Relaxed crystal structures

Cu2ZnAs2 (I4/mmm), relaxed in r2SCAN+rVV10:
{"group": "I4/mmm", "cell": {"a": 2.614, "c": 23.419}, "sites": [["Cu", "4e", 0, 0, 0.4237], ["Zn", "2a", 0, 0, 0], ["As", "4e", 0, 0, 0.322]]}

Cu2ZnAs2 (Cmcm), relaxed in r2SCAN+rVV10:
{"group": "Cmcm", "cell": {"a": 3.996, "b": 18.591, "c": 4.535}, "sites": [["Zn", "4c", 0, 0.2564, 0.25], ["As", "4c", 0, 0.6728, 0.25], ["Cu", "4c", 0, 0.395, 0.25], ["Cu", "4c", 0, 0.0942, 0.25], ["As", "4c", 0, 0.963, 0.25]]}

Cu2ZnAs2 (P21/c), relaxed in r2SCAN+rVV10:
{"group": "P2_1/c", "cell": {"a": 6.533, "b": 7.159, "c": 7.333, "beta": 92.73}, "sites": [["Cu", "4e", 0.3442, 0.0403, 0.8937], ["Cu", "4e", 0.4453, 0.2536, 0.1413], ["Zn", "4e", 0.0965, 0.8697, 0.369], ["As", "4e", 0.104, 0.09, 0.1222], ["As", "4e", 0.3748, 0.9038, 0.6006]]}

Cu2ZnAs2 (C2), relaxed in r2SCAN+rVV10:
{"group": "C2", "cell": {"a": 7.467, "b": 7.442, "c": 52.322, "beta": 92.07}, "sites": [["Zn", "4c", 0.2591, 0.335, 0.0189], ["As", "4c", 0.2625, 0.6631, 0.0204], ["As", "4c", 0.0259, 0.2364, 0.0471], ["As", "4c", 0.0178, 0.7449, 0.0462], ["Zn", "4c", 0.6241, 0.485, 0.0744], ["As", "4c", 0.9511, 0.488, 0.0729], ["Zn", "4c", 0.1337, 0.4758, 0.1121], ["As", "4c", 0.4615, 0.4728, 0.1136], ["As", "4c", 0.0494, 0.2244, 0.1394], ["As", "4c", 0.0417, 0.7159, 0.1404], ["Zn", "4c", 0.7968, 0.6258, 0.1676], ["As", "4c", 0.7995, 0.2977, 0.1662], ["Zn", "4c", 0.298, 0.6258, 0.2055], ["As", "4c", 0.2951, 0.2977, 0.2069], ["As", "4c", 0.0454, 0.2243, 0.2337], ["As", "4c", 0.053, 0.7158, 0.2327], ["Zn", "4c", 0.9614, 0.476, 0.2609], ["As", "4c", 0.6334, 0.4724, 0.2595], ["Zn", "4c", 0.4707, 0.4847, 0.2987], ["As", "4c", 0.1399, 0.489, 0.3005], ["As", "4c", 0.0767, 0.2333, 0.3264], ["As", "4c", 0.0829, 0.7481, 0.3274], ["Zn", "4c", 0.8413, 0.2629, 0.3568], ["As", "4c", 0.8368, 0.7136, 0.3566], ["Cu", "4c", 0.0893, 0.2342, 0.3898], ["Cu", "4c", 0.1056, 0.7343, 0.3894], ["Cu", "4c", 0.3475, -0.0098, 0.39], ["Cu", "4c", 0.3462, 0.4775, 0.3867], ["Cu", "4c", 0.1017, -0.0162, 0.4211], ["Cu", "4c", 0.1085, 0.4852, 0.421], ["Cu", "4c", 0.3558, 0.2388, 0.4214], ["Cu", "4c", 0.354, 0.7299, 0.4203], ["Cu", "4c", 0.1117, 0.2342, 0.4525], ["Cu", "4c", 0.1143, 0.735, 0.4528], ["Cu", "4c", 0.3625, -0.0167, 0.4519], ["Cu", "4c", 0.3636, 0.4858, 0.453], ["Cu", "4c", 0.1224, -0.0152, 0.4844], ["Cu", "4c", 0.1197, 0.4846, 0.4841], ["Cu", "4c", 0.371, 0.2331, 0.484], ["Cu", "4c", 0.3709, 0.7362, 0.4842]]}

Cu2ZnAs2 (C2), relaxed in r2SCAN+rVV10:
{"group": "C2", "cell": {"a": 7.511, "b": 7.523, "c": 50.604, "beta": 90.02}, "sites": [["Zn", "4c", 0.2547, 0.335, 0.0196], ["As", "4c", 0.2578, 0.6612, 0.0208], ["As", "4c", 0.0136, 0.2366, 0.0484], ["As", "4c", 0.0069, 0.743, 0.0474], ["Zn", "4c", 0.6052, 0.4843, 0.0761], ["As", "4c", 0.9318, 0.4873, 0.0749], ["Zn", "4c", 0.1054, 0.4751, 0.1153], ["As", "4c", 0.4319, 0.4722, 0.1166], ["As", "4c", 0.0139, 0.2229, 0.1431], ["As", "4c", 0.0073, 0.7165, 0.1441], ["Zn", "4c", 0.7553, 0.6246, 0.1719], ["As", "4c", 0.7582, 0.2983, 0.1706], ["Zn", "4c", 0.2453, 0.624, 0.2109], ["As", "4c", 0.2425, 0.2981, 0.2122], ["As", "4c", -0.0131, 0.2213, 0.2397], ["As", "4c", -0.0064, 0.7165, 0.2388], ["Zn", "4c", 0.8953, 0.4745, 0.2672], ["As", "4c", 0.5704, 0.4716, 0.2665], ["Zn", "4c", 0.3941, 0.4796, 0.3069], ["As", "4c", 0.0693, 0.4795, 0.3072], ["As", "4c", -0.0009, 0.225, 0.3361], ["As", "4c", -0.0018, 0.7332, 0.3361], ["Cu", "4c", 0.0011, -0.0212, 0.3689], ["Cu", "4c", -0.0033, 0.4789, 0.367], ["Cu", "4c", 0.2477, 0.2185, 0.366], ["Cu", "4c", 0.2479, 0.7389, 0.3659], ["Cu", "4c", -0.0017, 0.2318, 0.4004], ["Cu", "4c", -0.0016, 0.7255, 0.4004], ["Cu", "4c", 0.2508, -0.0214, 0.4006], ["Zn", "4c", 0.2475, 0.4789, 0.3991], ["Cu", "4c", -0.0034, -0.0214, 0.4326], ["Cu", "4c", 0.0026, 0.4787, 0.4332], ["Cu", "4c", 0.249, 0.2334, 0.4327], ["Cu", "4c", 0.2489, 0.724, 0.4327], ["Cu", "4c", -0.0004, 0.2277, 0.4663], ["Cu", "4c", -0.0004, 0.7296, 0.4663], ["As", "4c", 0.2505, -0.0213, 0.466], ["Cu", "4c", 0.2503, 0.4786, 0.4661], ["Cu", "2b", 0, -0.0213, 0.5], ["Cu", "2b", 0, 0.4786, 0.5], ["Cu", "4c", 0.25, 0.2286, 0.5]]}

Cu2ZnAs2 (P3m1), relaxed in r2SCAN+rVV10:
{"group": "P3m1", "cell": {"a": 4.108, "c": 17.548}, "sites": [["As", "1b", "1/3", "2/3", 0.031], ["Cu", "1b", "1/3", "2/3", 0.1676], ["As", "1c", "2/3", "1/3", 0.2145], ["Cu", "1a", 0, 0, 0.1969], ["Zn", "1c", "2/3", "1/3", 0.3528], ["As", "1a", 0, 0, 0.4014], ["Cu", "1b", "1/3", "2/3", 0.4527], ["Zn", "1a", 0, 0, 0.5388], ["As", "1b", "1/3", "2/3", 0.6007], ["Zn", "1c", "2/3", "1/3", 0.6606], ["Cu", "1b", "1/3", "2/3", 0.7454], ["As", "1c", "2/3", "1/3", 0.8], ["Cu", "1a", 0, 0, 0.8342], ["Cu", "1b", "1/3", "2/3", 0.8885], ["As", "1a", 0, 0, 0.9741]]}

Cu2ZnAs2 (P-421m), relaxed in r2SCAN+rVV10:
{"group": "P-42_1m", "cell": {"a": 6.393, "c": 4.172}, "sites": [["Zn", "2a", 0, 0, 0], ["Cu", "4e", 0.1423, 0.6423, 0.7737], ["As", "4e", 0.2776, 0.7776, 0.2845]]}

Cu2ZnAs2 (P42/nmc), relaxed in r2SCAN+rVV10:
{"group": "P4_2/nmc", "origin": 1, "cell": {"a": 7.908, "c": 11.283}, "sites": [["Zn", "8g", 0, 0.2539, 0.123], ["Cu", "8g", 0, 0.2407, 0.3786], ["Cu", "8g", 0, 0.2527, 0.6352], ["As", "4c", 0, 0, 0.2452], ["As", "4d", 0, 0.5, 0.2683], ["As", "8f", 0.2544, 0.2544, 0]]}

Cu2ZnAs2 (P1), relaxed in r2SCAN+rVV10:
{"group": "P1", "cell": {"a": 5.302, "b": 5.298, "c": 48.731, "alpha": 88.35, "beta": 91.63, "gamma": 90}, "sites": [["Zn", "1a", 0.59, 0.08, 0.0211], ["As", "1a", 0.9202, 0.4035, 0.0225], ["As", "1a", 0.2584, 0.2144, 0.0511], ["As", "1a", 0.7583, 0.729, 0.0501], ["Zn", "1a", 0.1056, 0.8633, 0.0802], ["As", "1a", 0.4351, 0.5398, 0.0788], ["Zn", "1a", 0.6072, 0.3434, 0.1208], ["As", "1a", 0.9315, 0.0134, 0.1222], ["As", "1a", 0.2715, 0.1752, 0.1498], ["As", "1a", 0.7576, 0.6749, 0.1508], ["Zn", "1a", 0.4219, 0.8277, 0.1799], ["As", "1a", 0.0973, 0.4984, 0.1785], ["Zn", "1a", 0.9235, 0.3251, 0.2205], ["As", "1a", 0.5946, 0.0004, 0.2219], ["As", "1a", 0.2713, 0.1751, 0.2505], ["As", "1a", 0.7705, 0.6599, 0.2496], ["Zn", "1a", 0.4389, 0.5106, 0.2798], ["As", "1a", 0.1091, 0.835, 0.2781], ["Zn", "1a", 0.9516, -0.0006, 0.3202], ["As", "1a", 0.6217, 0.3269, 0.322], ["As", "1a", 0.2909, 0.156, 0.3505], ["As", "1a", 0.8271, 0.6417, 0.3498], ["Cu", "1a", 0.0694, 0.8919, 0.3852], ["Zn", "1a", 0.5522, 0.8665, 0.3801], ["Cu", "1a", 0.0841, 0.4077, 0.3821], ["Cu", "1a", 0.3377, 0.1444, 0.4152], ["Cu", "1a", 0.8178, 0.1421, 0.4152], ["Cu", "1a", 0.3343, 0.628, 0.4175], ["Cu", "1a", 0.8177, 0.6264, 0.4156], ["Cu", "1a", 0.0834, 0.8794, 0.4483], ["Cu", "1a", 0.5875, 0.8795, 0.4494], ["Cu", "1a", 0.0828, 0.3726, 0.4492], ["Cu", "1a", 0.5878, 0.3731, 0.4502], ["Cu", "1a", 0.3415, 0.1153, 0.4829], ["Cu", "1a", 0.8469, 0.1144, 0.4833], ["Cu", "1a", 0.3418, 0.6194, 0.4828], ["Cu", "1a", 0.8469, 0.6192, 0.4827], ["Zn", "1a", 0.0702, 0.5999, 0.9804], ["As", "1a", 0.3938, 0.9301, 0.979], ["As", "1a", 0.2048, 0.2685, 0.9504], ["As", "1a", 0.7193, 0.7682, 0.9514], ["Zn", "1a", 0.8538, 0.1156, 0.9214], ["As", "1a", 0.5303, 0.445, 0.9227], ["Zn", "1a", 0.334, 0.6175, 0.8807], ["As", "1a", 0.0037, 0.9417, 0.8793], ["As", "1a", 0.1658, 0.2819, 0.8517], ["As", "1a", 0.6654, 0.768, 0.8507], ["Zn", "1a", 0.8186, 0.4325, 0.8217], ["As", "1a", 0.4891, 0.1082, 0.823], ["Zn", "1a", 0.3171, 0.9328, 0.7811], ["As", "1a", -0.007, 0.6038, 0.7796], ["As", "1a", 0.1651, 0.2792, 0.751], ["As", "1a", 0.6532, 0.781, 0.752], ["Zn", "1a", 0.5024, 0.4482, 0.7224], ["As", "1a", 0.8251, 0.1197, 0.723], ["Zn", "1a", -0.003, 0.9644, 0.6808], ["As", "1a", 0.3232, 0.6383, 0.6808], ["As", "1a", 0.1341, 0.3219, 0.6504], ["As", "1a", 0.6394, 0.8258, 0.6503], ["Cu", "1a", 0.8798, 0.0807, 0.6162], ["Cu", "1a", 0.8723, 0.5727, 0.619], ["Cu", "1a", 0.3877, 0.0884, 0.619], ["Cu", "1a", 0.3787, 0.5822, 0.6176], ["Cu", "1a", 0.1234, 0.3423, 0.5838], ["Cu", "1a", 0.1214, 0.8399, 0.5839], ["Cu", "1a", 0.6194, 0.341, 0.5831], ["Cu", "1a", 0.6184, 0.8375, 0.5837], ["Cu", "1a", 0.8618, 0.0992, 0.5504], ["Cu", "1a", 0.8622, 0.5993, 0.5501], ["Cu", "1a", 0.3617, 0.0988, 0.55], ["Cu", "1a", 0.3617, 0.5991, 0.5501], ["Cu", "1a", 0.1029, 0.3584, 0.5167], ["Cu", "1a", 0.1029, 0.8576, 0.5168], ["Cu", "1a", 0.6031, 0.3587, 0.5162], ["Cu", "1a", 0.6033, 0.8576, 0.5167]]}

Cu2ZnAs2 (R-3m), relaxed in r2SCAN+rVV10:
{"group": "R-3m", "cell": {"a": 4.048, "c": 37.56}, "sites": [["Cu", "6c", 0, 0, 0.0356], ["Cu", "6c", 0, 0, 0.3491], ["Zn", "6c", 0, 0, 0.2153], ["As", "6c", 0, 0, 0.2825], ["As", "6c", 0, 0, 0.4685]]}
